Relaxed structures from a DFT study of the gas-phase reaction CoCp2 + Si(OH)(NH2)3 → Co(OSi(NH2)3)Cp + CpH; second reactant: a molecular model of a silanol on nitride, surface modeled: silicon nitride

They can include metastable forms and fragments. Learned potentials proposed many of the starting structures.

A free molecule (5 C, 1 Co, 11 H, 3 N, 1 O and 1 Si atoms, quartet), relaxed in ωB97X-D3(BJ):
22
pbc="F F F"
Co -0.525 0.059 -0.354
C -2.002 -0.108 -2.019
H -2.157 -1.055 -2.536
C -2.693 0.333 -0.854
H -3.464 -0.221 -0.318
C -2.191 1.621 -0.507
H -2.521 2.232 0.335
C -1.205 1.982 -1.466
H -0.624 2.905 -1.469
C -1.076 0.911 -2.392
H -0.404 0.883 -3.25
N 1.376 0.587 0.49
H 1.416 1.363 1.14
H 2.12 0.718 -0.186
Si 1.321 -1.078 1.209
N 2.628 -2.036 0.68
H 2.483 -2.785 0.025
H 3.525 -2.066 1.135
N 1.518 -0.83 2.902
H 1.667 -1.654 3.466
H 0.882 -0.208 3.38
O -0.075 -1.552 0.589

A free molecule (5 C, 1 Co, 11 H, 3 N, 1 O and 1 Si atoms, doublet), relaxed in ωB97X-D3(BJ):
22
pbc="F F F"
Co -0.485 0.445 -0.038
C -0.655 2.546 -0.376
H 0.177 3.248 -0.383
C -1.137 1.793 -1.493
H -0.731 1.832 -2.505
C -2.259 1.013 -1.081
H -2.849 0.349 -1.711
C -2.406 1.206 0.316
H -3.123 0.702 0.964
C -1.421 2.154 0.748
H -1.27 2.481 1.776
N 0.971 -0.58 -0.932
H 0.64 -1.148 -1.703
H 1.759 -0.036 -1.259
Si 1.155 -1.461 0.638
N 0.909 -3.138 0.486
H 0.038 -3.56 0.76
H 1.636 -3.803 0.284
N 2.798 -1.236 1.094
H 3.151 -0.295 1.19
H 3.147 -1.807 1.851
O -0.045 -0.706 1.375

The products' complex (10 C, 1 Co, 17 H, 3 N, 1 O and 1 Si atoms, doublet), relaxed in ωB97X-D3(BJ):
33
pbc="F F F"
Co -0.004 -0.17 -1.567
C -1.434 1.148 -2.389
H -1.651 2.144 -2.002
C -0.435 0.835 -3.379
H 0.232 1.552 -3.856
C -0.47 -0.557 -3.611
H 0.183 -1.117 -4.28
C -1.448 -1.117 -2.73
H -1.675 -2.178 -2.625
C -2.087 -0.053 -2.025
H -2.878 -0.16 -1.283
C -0.869 1.617 2.582
H -0.646 2.684 2.658
C -1.407 0.985 1.516
H -1.701 1.438 0.567
C -1.556 -0.479 1.824
H -2.607 -0.812 1.745
C -1.038 -0.585 3.23
H -0.994 -1.518 3.796
C -0.639 0.634 3.657
H -0.215 0.87 4.636
N 3.443 -1.078 -0.586
H 4.325 -0.847 -0.162
H 3.52 -1.699 -1.373
Si 1.927 -0.693 0.09
N 1.316 0.893 -0.522
H 0.866 1.483 0.169
H 1.973 1.45 -1.053
N 2.16 -0.533 1.778
H 2.664 -1.268 2.252
H 1.396 -0.209 2.356
O 0.726 -1.554 -0.531
H -0.979 -1.107 1.117
